Relaxed structures from a DFT study of Ir on Ru's site at the I2 stacking fault on (0001) in Ru (P63/mmc)

They can include metastable forms and reference structures, such as a clean host or a free molecule. Learned potentials proposed many of the starting structures, and made any amorphous part.

A guest at one site (IrRu143), relaxed in r2SCAN:
144
Lattice="8.1128 -4.6839 0 0 9.3679 0 -1.3521 -0.7807 25.6536" pbc="T T T"
Ru 6.762 -3.903 2.088
Ru 2.706 -1.56 2.087
Ru 5.41 -1.561 2.089
Ru 1.354 0.781 2.09
Ru 4.058 0.781 2.088
Ru 6.762 0.781 2.088
Ru 0.002 3.123 2.087
Ru 2.705 3.123 2.088
Ru 5.41 3.123 2.088
Ru 1.354 5.466 2.089
Ru 4.058 5.465 2.088
Ru 0.001 7.808 2.088
Ru 4.06 -2.34 4.222
Ru 6.764 -2.34 4.223
Ru 0.003 0.002 4.221
Ru 2.708 0.002 4.222
Ru 5.412 0.002 4.222
Ru 1.356 2.345 4.222
Ru 4.061 2.344 4.223
Ru 6.765 2.344 4.222
Ru 0.004 4.686 4.222
Ru 2.708 4.686 4.222
Ru 5.412 4.686 4.222
Ru 1.356 7.028 4.223
Ru 6.761 -3.904 6.36
Ru 2.705 -1.561 6.359
Ru 5.409 -1.561 6.361
Ru 1.352 0.781 6.358
Ru 4.057 0.78 6.36
Ru 6.761 0.781 6.361
Ru 0.001 3.124 6.359
Ru 2.704 3.124 6.36
Ru 5.408 3.123 6.361
Ru 1.352 5.465 6.361
Ru 4.057 5.465 6.361
Ru -0.001 7.807 6.36
Ru 4.058 -2.341 8.473
Ru 6.762 -2.341 8.472
Ru -0.002 -0.001 8.467
Ru 2.709 -0.001 8.467
Ru 5.41 0.001 8.473
Ru 1.354 2.347 8.467
Ru 4.059 2.343 8.472
Ru 6.763 2.343 8.473
Ru 0.001 4.685 8.473
Ru 2.706 4.685 8.473
Ru 5.41 4.685 8.473
Ru 1.354 7.026 8.472
Ru 6.74 -3.91 10.607
Ru 2.7 -1.576 10.608
Ru 5.399 -1.567 10.607
Ir 1.343 0.776 10.619
Ru 4.057 0.774 10.608
Ru 6.751 0.775 10.605
Ru -0.014 3.126 10.608
Ru 2.699 3.126 10.608
Ru 5.399 3.117 10.607
Ru 1.342 5.459 10.607
Ru 4.047 5.459 10.605
Ru -0.016 7.792 10.607
Ru 5.419 -3.118 12.838
Ru 1.361 -0.779 12.844
Ru 4.069 -0.777 12.838
Ru 6.772 -0.775 12.838
Ru 0.006 1.569 12.844
Ru 2.717 1.569 12.843
Ru 5.418 1.566 12.838
Ru 1.362 3.913 12.838
Ru 4.065 3.909 12.838
Ru 6.768 3.907 12.838
Ru 0.009 6.252 12.838
Ru 2.715 6.252 12.838
Ru 4.055 -2.343 14.971
Ru 6.758 -2.342 14.971
Ru -0.002 -0.001 14.971
Ru 2.703 -0.001 14.97
Ru 5.407 -0.001 14.972
Ru 1.351 2.342 14.97
Ru 4.056 2.342 14.971
Ru 6.759 2.341 14.971
Ru -0.002 4.683 14.971
Ru 2.703 4.683 14.972
Ru 5.407 4.683 14.971
Ru 1.351 7.024 14.971
Ru 5.408 -3.123 17.084
Ru 1.352 -0.781 17.083
Ru 4.056 -0.781 17.083
Ru 6.761 -0.781 17.084
Ru 0 1.561 17.083
Ru 2.704 1.561 17.083
Ru 5.408 1.561 17.084
Ru 1.352 3.903 17.083
Ru 4.056 3.903 17.084
Ru 6.76 3.903 17.083
Ru 0 6.245 17.084
Ru 2.704 6.245 17.084
Ru 4.053 -2.344 19.222
Ru 6.757 -2.344 19.222
Ru -0.004 -0.002 19.222
Ru 2.701 -0.002 19.222
Ru 5.405 -0.002 19.222
Ru 1.348 2.34 19.222
Ru 4.053 2.34 19.222
Ru 6.757 2.34 19.222
Ru -0.004 4.682 19.222
Ru 2.7 4.682 19.222
Ru 5.405 4.682 19.222
Ru 1.348 7.024 19.222
Ru 5.407 -3.124 21.356
Ru 1.351 -0.781 21.356
Ru 4.055 -0.781 21.355
Ru 6.759 -0.782 21.356
Ru -0.001 1.56 21.356
Ru 2.703 1.56 21.356
Ru 5.407 1.561 21.356
Ru 1.351 3.903 21.355
Ru 4.055 3.902 21.356
Ru 6.759 3.903 21.355
Ru -0.002 6.245 21.356
Ru 2.703 6.245 21.356
Ru 4.054 -2.343 23.485
Ru 6.758 -2.343 23.484
Ru -0.002 -0.001 23.486
Ru 2.702 -0.001 23.485
Ru 5.406 -0.001 23.485
Ru 1.35 2.341 23.485
Ru 4.054 2.341 23.484
Ru 6.758 2.341 23.485
Ru -0.002 4.683 23.485
Ru 2.702 4.683 23.485
Ru 5.406 4.683 23.485
Ru 1.35 7.024 23.484
Ru 2.707 -3.121 25.613
Ru 5.411 -3.121 25.613
Ru -1.35 -0.779 25.612
Ru 1.355 -0.779 25.612
Ru 4.059 -0.779 25.613
Ru 0.002 1.563 25.612
Ru 2.707 1.563 25.613
Ru 5.411 1.563 25.613
Ru -1.35 3.905 25.613
Ru 1.355 3.905 25.613
Ru 4.059 3.905 25.613
Ru 0.002 6.247 25.613

A guest at one site (IrRu143), relaxed in r2SCAN:
144
Lattice="8.1128 -4.6839 0 0 9.3679 0 -1.3521 -0.7807 25.6536" pbc="T T T"
Ru 6.762 -3.902 2.088
Ru 2.706 -1.56 2.088
Ru 5.41 -1.561 2.088
Ru 1.354 0.782 2.087
Ru 4.058 0.781 2.088
Ru 6.762 0.782 2.088
Ru 0.001 3.123 2.088
Ru 2.706 3.123 2.088
Ru 5.41 3.123 2.088
Ru 1.353 5.466 2.088
Ru 4.058 5.465 2.088
Ru 0.001 7.807 2.088
Ru 4.06 -2.34 4.222
Ru 6.763 -2.339 4.222
Ru 0.004 0.002 4.22
Ru 2.709 0.003 4.222
Ru 5.412 0.002 4.222
Ru 1.357 2.345 4.222
Ru 4.06 2.344 4.222
Ru 6.765 2.343 4.222
Ru 0.004 4.686 4.222
Ru 2.708 4.686 4.222
Ru 5.411 4.687 4.222
Ru 1.356 7.027 4.222
Ru 6.756 -3.9 6.35
Ru 2.707 -1.562 6.358
Ru 5.409 -1.56 6.36
Ru 1.358 0.784 6.35
Ru 4.058 0.78 6.36
Ru 6.76 0.781 6.361
Ru 0 3.125 6.358
Ru 2.705 3.124 6.36
Ru 5.407 3.122 6.358
Ru 1.353 5.464 6.36
Ru 4.056 5.464 6.361
Ru 0 7.801 6.35
Ru 4.058 -2.341 8.474
Ru 6.76 -2.337 8.474
Ir 0.001 0.001 8.477
Ru 2.711 0.001 8.474
Ru 5.41 0.001 8.474
Ru 1.357 2.347 8.474
Ru 4.058 2.343 8.474
Ru 6.76 2.339 8.474
Ru 0.002 4.685 8.474
Ru 2.706 4.685 8.474
Ru 5.406 4.685 8.474
Ru 1.356 7.023 8.474
Ru 6.742 -3.903 10.619
Ru 2.699 -1.57 10.609
Ru 5.4 -1.569 10.609
Ru 1.353 0.781 10.619
Ru 4.045 0.776 10.609
Ru 6.752 0.776 10.609
Ru -0.01 3.123 10.609
Ru 2.694 3.115 10.609
Ru 5.393 3.114 10.609
Ru 1.342 5.461 10.609
Ru 4.048 5.459 10.609
Ru -0.009 7.79 10.619
Ru 5.42 -3.119 12.836
Ru 1.362 -0.775 12.838
Ru 4.067 -0.775 12.838
Ru 6.77 -0.774 12.838
Ru 0.01 1.567 12.838
Ru 2.711 1.565 12.836
Ru 5.417 1.566 12.838
Ru 1.362 3.91 12.838
Ru 4.065 3.909 12.838
Ru 6.77 3.909 12.839
Ru 2.715 6.25 12.838
Ru 0.009 6.253 12.836
Ru 4.054 -2.342 14.973
Ru 6.759 -2.343 14.971
Ru -0.002 -0.001 14.971
Ru 2.703 -0.001 14.971
Ru 5.407 -0.001 14.971
Ru 1.351 2.341 14.971
Ru 4.056 2.342 14.973
Ru 6.759 2.341 14.971
Ru -0.002 4.682 14.973
Ru 2.703 4.683 14.971
Ru 5.406 4.683 14.971
Ru 1.35 7.024 14.971
Ru 5.408 -3.123 17.083
Ru 1.352 -0.781 17.083
Ru 4.056 -0.781 17.084
Ru 6.761 -0.781 17.084
Ru 0 1.561 17.083
Ru 2.704 1.561 17.083
Ru 5.408 1.561 17.083
Ru 1.352 3.903 17.084
Ru 4.056 3.903 17.083
Ru 6.76 3.903 17.083
Ru 0 6.245 17.083
Ru 2.704 6.245 17.084
Ru 4.053 -2.344 19.222
Ru 6.757 -2.344 19.222
Ru -0.004 -0.002 19.221
Ru 2.7 -0.002 19.222
Ru 5.405 -0.002 19.221
Ru 1.348 2.34 19.222
Ru 4.053 2.34 19.222
Ru 6.757 2.34 19.221
Ru -0.004 4.682 19.222
Ru 2.701 4.682 19.221
Ru 5.405 4.681 19.221
Ru 1.349 7.024 19.222
Ru 5.407 -3.124 21.355
Ru 1.351 -0.781 21.355
Ru 4.055 -0.781 21.355
Ru 6.759 -0.781 21.355
Ru -0.001 1.56 21.355
Ru 2.703 1.56 21.355
Ru 5.407 1.56 21.356
Ru 1.351 3.903 21.355
Ru 4.055 3.903 21.356
Ru 6.759 3.903 21.356
Ru -0.002 6.245 21.355
Ru 2.703 6.244 21.355
Ru 4.054 -2.343 23.485
Ru 6.758 -2.343 23.484
Ru -0.002 -0.001 23.484
Ru 2.702 -0.001 23.484
Ru 5.406 -0.001 23.484
Ru 1.35 2.341 23.484
Ru 4.054 2.34 23.485
Ru 6.758 2.34 23.484
Ru -0.002 4.683 23.485
Ru 2.702 4.683 23.484
Ru 5.406 4.683 23.484
Ru 1.35 7.024 23.484
Ru 2.707 -3.121 25.613
Ru 5.411 -3.121 25.612
Ru -1.35 -0.779 25.611
Ru 1.354 -0.779 25.612
Ru 4.059 -0.779 25.612
Ru 0.003 1.562 25.612
Ru 2.707 1.563 25.612
Ru 5.411 1.563 25.612
Ru -1.35 3.905 25.613
Ru 1.354 3.905 25.612
Ru 4.059 3.905 25.612
Ru 0.002 6.247 25.612

A guest at one site (IrRu143), relaxed in r2SCAN:
144
Lattice="8.1128 -4.6839 0 0 9.3679 0 -1.3521 -0.7807 25.6536" pbc="T T T"
Ru 6.761 -3.903 2.088
Ru 2.707 -1.561 2.088
Ru 5.41 -1.561 2.088
Ru 1.354 0.781 2.085
Ru 4.059 0.781 2.088
Ru 6.762 0.781 2.088
Ru 0.002 3.124 2.088
Ru 2.706 3.124 2.088
Ru 5.41 3.123 2.088
Ru 1.354 5.466 2.088
Ru 4.058 5.465 2.088
Ru 0 7.807 2.088
Ru 4.06 -2.341 4.221
Ru 6.762 -2.338 4.22
Ru -0.001 -0.001 4.214
Ru 2.713 -0.001 4.214
Ru 5.413 0.002 4.221
Ru 1.356 2.35 4.214
Ru 4.063 2.346 4.22
Ru 6.764 2.343 4.221
Ru 0.003 4.687 4.221
Ru 2.709 4.687 4.221
Ru 5.411 4.686 4.221
Ru 1.356 7.025 4.22
Ru 6.755 -3.904 6.362
Ru 2.708 -1.567 6.362
Ru 5.409 -1.561 6.362
Ir 1.352 0.781 6.358
Ru 4.063 0.78 6.362
Ru 6.761 0.781 6.362
Ru -0.003 3.128 6.362
Ru 2.707 3.128 6.362
Ru 5.409 3.123 6.362
Ru 1.352 5.465 6.362
Ru 4.057 5.465 6.362
Ru -0.003 7.801 6.362
Ru 4.058 -2.342 8.476
Ru 6.76 -2.34 8.477
Ru -0.003 -0.002 8.483
Ru 2.71 -0.002 8.483
Ru 5.411 0.001 8.476
Ru 1.354 2.348 8.483
Ru 4.06 2.344 8.476
Ru 6.762 2.342 8.476
Ru 0.001 4.686 8.476
Ru 2.706 4.686 8.476
Ru 5.409 4.685 8.476
Ru 1.354 7.024 8.477
Ru 6.751 -3.909 10.607
Ru 2.695 -1.566 10.607
Ru 5.4 -1.567 10.608
Ru 1.342 0.775 10.613
Ru 4.046 0.775 10.607
Ru 6.751 0.775 10.608
Ru -0.009 3.117 10.607
Ru 2.694 3.117 10.607
Ru 5.398 3.117 10.609
Ru 1.342 5.46 10.608
Ru 4.047 5.459 10.608
Ru -0.01 7.801 10.607
Ru 5.418 -3.116 12.839
Ru 1.362 -0.776 12.838
Ru 4.066 -0.775 12.839
Ru 6.77 -0.775 12.839
Ru 0.009 1.568 12.838
Ru 2.715 1.567 12.838
Ru 5.419 1.568 12.839
Ru 1.362 3.909 12.839
Ru 4.067 3.909 12.839
Ru 6.77 3.909 12.839
Ru 0.01 6.25 12.839
Ru 2.714 6.25 12.839
Ru 4.055 -2.343 14.971
Ru 6.759 -2.343 14.971
Ru -0.001 -0.001 14.971
Ru 2.703 -0.001 14.971
Ru 5.407 -0.001 14.971
Ru 1.351 2.341 14.971
Ru 4.055 2.341 14.971
Ru 6.759 2.341 14.971
Ru -0.002 4.683 14.971
Ru 2.703 4.683 14.971
Ru 5.407 4.683 14.971
Ru 1.351 7.025 14.971
Ru 5.408 -3.123 17.083
Ru 1.352 -0.781 17.083
Ru 4.056 -0.781 17.083
Ru 6.761 -0.781 17.083
Ru 0 1.561 17.083
Ru 2.704 1.561 17.083
Ru 5.408 1.561 17.083
Ru 1.352 3.903 17.083
Ru 4.056 3.903 17.083
Ru 6.761 3.903 17.083
Ru 0 6.245 17.083
Ru 2.704 6.245 17.083
Ru 4.053 -2.344 19.222
Ru 6.757 -2.344 19.222
Ru -0.004 -0.002 19.222
Ru 2.701 -0.002 19.221
Ru 5.405 -0.002 19.221
Ru 1.348 2.34 19.221
Ru 4.053 2.34 19.222
Ru 6.757 2.34 19.222
Ru -0.004 4.682 19.222
Ru 2.701 4.682 19.221
Ru 5.405 4.682 19.222
Ru 1.348 7.024 19.222
Ru 5.407 -3.123 21.355
Ru 1.351 -0.781 21.355
Ru 4.055 -0.781 21.355
Ru 6.759 -0.781 21.355
Ru -0.001 1.561 21.355
Ru 2.703 1.561 21.355
Ru 5.407 1.561 21.355
Ru 1.351 3.903 21.355
Ru 4.055 3.902 21.355
Ru 6.759 3.903 21.355
Ru -0.001 6.245 21.355
Ru 2.703 6.245 21.355
Ru 4.054 -2.343 23.484
Ru 6.759 -2.343 23.483
Ru -0.002 -0.001 23.483
Ru 2.702 -0.002 23.483
Ru 5.406 -0.001 23.484
Ru 1.35 2.341 23.483
Ru 4.054 2.341 23.484
Ru 6.758 2.341 23.483
Ru -0.002 4.683 23.484
Ru 2.702 4.683 23.484
Ru 5.406 4.682 23.483
Ru 1.35 7.025 23.483
Ru 2.707 -3.121 25.612
Ru 5.411 -3.121 25.612
Ru -1.35 -0.779 25.611
Ru 1.355 -0.779 25.612
Ru 4.059 -0.779 25.612
Ru 0.002 1.563 25.612
Ru 2.707 1.563 25.612
Ru 5.411 1.563 25.612
Ru -1.35 3.904 25.612
Ru 1.355 3.905 25.612
Ru 4.059 3.905 25.612
Ru 0.003 6.247 25.612

A guest at one site (IrRu143), relaxed in r2SCAN:
144
Lattice="8.1128 -4.6839 0 0 9.3679 0 -1.3521 -0.7807 25.6536" pbc="T T T"
Ru 6.756 -3.903 2.089
Ru 2.709 -1.565 2.089
Ru 5.41 -1.56 2.089
Ir 1.354 0.782 2.09
Ru 4.063 0.781 2.089
Ru 6.762 0.781 2.089
Ru -0.001 3.129 2.089
Ru 2.708 3.129 2.089
Ru 5.41 3.124 2.089
Ru 1.354 5.465 2.089
Ru 4.058 5.465 2.089
Ru -0.002 7.803 2.089
Ru 4.06 -2.34 4.224
Ru 6.762 -2.338 4.225
Ru -0.002 -0.001 4.233
Ru 2.713 -0.001 4.233
Ru 5.413 0.002 4.224
Ru 4.062 2.345 4.225
Ru 6.764 2.344 4.224
Ru 1.356 2.35 4.233
Ru 0.003 4.687 4.224
Ru 2.709 4.687 4.224
Ru 5.412 4.686 4.224
Ru 1.356 7.026 4.225
Ru 6.76 -3.903 6.363
Ru 2.706 -1.562 6.363
Ru 5.41 -1.561 6.363
Ru 1.353 0.781 6.366
Ru 4.058 0.781 6.363
Ru 6.761 0.781 6.363
Ru 0.001 3.124 6.363
Ru 2.705 3.124 6.363
Ru 5.409 3.123 6.363
Ru 1.353 5.466 6.363
Ru 4.057 5.465 6.363
Ru 0 7.806 6.363
Ru 4.059 -2.341 8.475
Ru 6.762 -2.34 8.475
Ru 0.002 0.001 8.476
Ru 2.707 0.001 8.476
Ru 5.411 0.001 8.475
Ru 1.354 2.344 8.476
Ru 4.059 2.343 8.475
Ru 6.763 2.343 8.475
Ru 0.002 4.685 8.475
Ru 2.706 4.685 8.475
Ru 5.411 4.685 8.475
Ru 1.354 7.027 8.475
Ru 6.752 -3.909 10.608
Ru 2.696 -1.566 10.609
Ru 5.4 -1.567 10.608
Ru 1.343 0.776 10.609
Ru 4.047 0.775 10.608
Ru 6.752 0.775 10.608
Ru -0.008 3.118 10.609
Ru 2.695 3.118 10.608
Ru 5.399 3.117 10.608
Ru 1.343 5.46 10.608
Ru 4.047 5.459 10.608
Ru -0.009 7.802 10.608
Ru 5.418 -3.118 12.837
Ru 1.361 -0.775 12.837
Ru 4.065 -0.775 12.837
Ru 6.77 -0.775 12.837
Ru 0.009 1.566 12.837
Ru 2.713 1.566 12.837
Ru 5.418 1.566 12.837
Ru 1.361 3.908 12.837
Ru 4.065 3.909 12.837
Ru 6.77 3.909 12.837
Ru 0.009 6.251 12.837
Ru 2.713 6.25 12.837
Ru 4.055 -2.343 14.97
Ru 6.759 -2.343 14.97
Ru -0.002 -0.001 14.971
Ru 2.702 -0.001 14.97
Ru 5.407 -0.001 14.97
Ru 1.35 2.341 14.97
Ru 4.054 2.341 14.97
Ru 6.759 2.341 14.97
Ru -0.002 4.683 14.97
Ru 2.702 4.683 14.97
Ru 5.406 4.683 14.97
Ru 1.35 7.025 14.97
Ru 5.408 -3.123 17.082
Ru 1.352 -0.781 17.082
Ru 4.056 -0.781 17.082
Ru 6.76 -0.781 17.082
Ru 0 1.561 17.082
Ru 2.704 1.561 17.082
Ru 5.408 1.561 17.082
Ru 1.352 3.903 17.082
Ru 4.056 3.903 17.082
Ru 6.76 3.903 17.082
Ru -0.001 6.245 17.082
Ru 2.704 6.245 17.082
Ru 4.053 -2.344 19.221
Ru 6.757 -2.344 19.22
Ru -0.004 -0.002 19.22
Ru 2.7 -0.003 19.22
Ru 5.405 -0.002 19.221
Ru 1.348 2.34 19.22
Ru 4.052 2.34 19.221
Ru 6.757 2.34 19.22
Ru -0.004 4.682 19.221
Ru 2.7 4.682 19.221
Ru 5.405 4.681 19.22
Ru 1.348 7.024 19.22
Ru 5.407 -3.123 21.354
Ru 1.351 -0.782 21.354
Ru 4.055 -0.781 21.354
Ru 6.759 -0.782 21.354
Ru -0.002 1.561 21.354
Ru 2.703 1.561 21.354
Ru 5.407 1.56 21.354
Ru 1.351 3.902 21.354
Ru 4.055 3.902 21.354
Ru 6.759 3.902 21.354
Ru -0.001 6.244 21.354
Ru 2.703 6.244 21.354
Ru 4.054 -2.344 23.484
Ru 6.758 -2.342 23.483
Ru -0.002 -0.001 23.481
Ru 2.703 -0.002 23.484
Ru 5.406 -0.001 23.483
Ru 1.35 2.342 23.484
Ru 4.054 2.34 23.484
Ru 6.757 2.34 23.484
Ru -0.002 4.683 23.484
Ru 2.702 4.683 23.483
Ru 5.405 4.682 23.484
Ru 1.351 7.024 23.483
Ru 2.707 -3.122 25.612
Ru 5.409 -3.12 25.61
Ru 1.359 -0.782 25.603
Ru 4.059 -0.779 25.612
Ru 0.002 1.568 25.603
Ru 2.709 1.564 25.61
Ru 5.411 1.562 25.612
Ru -1.35 3.905 25.612
Ru 1.355 3.905 25.612
Ru 4.058 3.905 25.612
Ru 6.758 3.902 25.603
Ru 0.002 6.244 25.61

A guest at one site (IrRu143), relaxed in r2SCAN:
144
Lattice="8.1128 -4.6839 0 0 9.3679 0 -1.3521 -0.7807 25.6536" pbc="T T T"
Ru 6.758 -3.9 2.098
Ru 2.708 -1.562 2.092
Ru 5.41 -1.56 2.09
Ru 1.359 0.784 2.098
Ru 4.059 0.781 2.09
Ru 6.762 0.781 2.09
Ru 0.002 3.126 2.092
Ru 2.706 3.124 2.09
Ru 5.408 3.122 2.092
Ru 1.354 5.465 2.09
Ru 4.057 5.465 2.09
Ru 0.002 7.802 2.098
Ru 4.06 -2.34 4.224
Ru 6.764 -2.339 4.224
Ru 0.004 0.002 4.227
Ru 2.709 0.003 4.224
Ru 5.412 0.002 4.224
Ru 1.357 2.345 4.224
Ru 4.061 2.344 4.224
Ru 6.765 2.343 4.224
Ru 0.004 4.686 4.224
Ru 2.708 4.686 4.224
Ru 5.412 4.687 4.224
Ru 1.356 7.027 4.224
Ru 6.761 -3.903 6.363
Ru 2.705 -1.561 6.363
Ru 5.409 -1.561 6.363
Ru 1.353 0.781 6.363
Ru 4.057 0.781 6.363
Ru 6.761 0.781 6.363
Ru 0.001 3.123 6.363
Ru 2.705 3.123 6.363
Ru 5.409 3.123 6.363
Ru 1.353 5.465 6.363
Ru 4.057 5.465 6.363
Ru 0.001 7.807 6.363
Ru 4.058 -2.341 8.475
Ru 6.762 -2.341 8.476
Ru 0.002 0.001 8.475
Ru 2.706 0.002 8.475
Ru 5.411 0.001 8.475
Ru 1.354 2.343 8.475
Ru 4.058 2.343 8.475
Ru 6.763 2.343 8.476
Ru 0.002 4.685 8.475
Ru 2.706 4.685 8.475
Ru 5.411 4.685 8.476
Ru 1.354 7.027 8.476
Ru 6.752 -3.909 10.608
Ru 2.695 -1.566 10.607
Ru 5.4 -1.566 10.607
Ru 1.343 0.776 10.608
Ru 4.047 0.775 10.607
Ru 6.752 0.775 10.607
Ru -0.009 3.118 10.607
Ru 2.695 3.117 10.607
Ru 5.399 3.117 10.607
Ru 1.343 5.459 10.607
Ru 4.047 5.459 10.607
Ru -0.009 7.801 10.608
Ru 5.417 -3.118 12.837
Ru 1.361 -0.775 12.837
Ru 4.065 -0.775 12.837
Ru 6.77 -0.775 12.837
Ru 0.009 1.566 12.837
Ru 2.713 1.566 12.837
Ru 5.418 1.567 12.837
Ru 1.361 3.908 12.837
Ru 4.066 3.909 12.837
Ru 6.77 3.909 12.838
Ru 0.008 6.251 12.837
Ru 2.713 6.25 12.837
Ru 4.054 -2.343 14.97
Ru 6.759 -2.343 14.969
Ru -0.002 -0.001 14.969
Ru 2.702 -0.001 14.97
Ru 5.406 -0.001 14.97
Ru 1.35 2.341 14.97
Ru 4.054 2.341 14.97
Ru 6.759 2.341 14.969
Ru -0.002 4.683 14.97
Ru 2.702 4.683 14.97
Ru 5.406 4.683 14.969
Ru 1.35 7.025 14.969
Ru 5.408 -3.123 17.081
Ru 1.351 -0.781 17.081
Ru 4.056 -0.781 17.081
Ru 6.76 -0.781 17.082
Ru 0 1.561 17.081
Ru 2.704 1.561 17.082
Ru 5.408 1.561 17.081
Ru 1.351 3.903 17.081
Ru 4.056 3.903 17.081
Ru 6.76 3.903 17.081
Ru -0.001 6.245 17.081
Ru 2.703 6.245 17.082
Ru 4.053 -2.344 19.221
Ru 6.757 -2.344 19.22
Ru -0.004 -0.002 19.22
Ru 2.7 -0.002 19.22
Ru 5.405 -0.002 19.22
Ru 1.348 2.34 19.22
Ru 4.052 2.34 19.22
Ru 6.757 2.339 19.22
Ru -0.004 4.682 19.221
Ru 2.7 4.682 19.22
Ru 5.404 4.682 19.22
Ru 1.348 7.024 19.22
Ru 5.406 -3.123 21.354
Ru 1.351 -0.781 21.354
Ru 4.055 -0.782 21.354
Ru 6.759 -0.782 21.354
Ru -0.001 1.561 21.354
Ru 2.703 1.561 21.354
Ru 5.407 1.559 21.355
Ru 1.351 3.902 21.354
Ru 4.054 3.903 21.355
Ru 6.759 3.902 21.351
Ru -0.002 6.243 21.354
Ru 2.702 6.245 21.354
Ru 4.054 -2.343 23.483
Ru 6.758 -2.341 23.482
Ru 0.003 0.002 23.475
Ru 2.703 -0.002 23.483
Ru 5.406 -0.002 23.483
Ru 1.35 2.341 23.483
Ru 4.052 2.339 23.482
Ru 6.758 2.335 23.475
Ru -0.002 4.682 23.483
Ru 2.701 4.682 23.483
Ru 5.401 4.685 23.475
Ru 1.352 7.023 23.482
Ru 2.707 -3.121 25.613
Ru 5.407 -3.116 25.613
Ir -1.35 -0.779 25.613
Ru 1.361 -0.779 25.613
Ru 4.059 -0.779 25.613
Ru 0.006 1.568 25.613
Ru 2.707 1.563 25.613
Ru 5.408 1.557 25.613
Ru -1.35 3.905 25.613
Ru 1.355 3.905 25.613
Ru 4.053 3.905 25.613
Ru 0.005 6.241 25.613
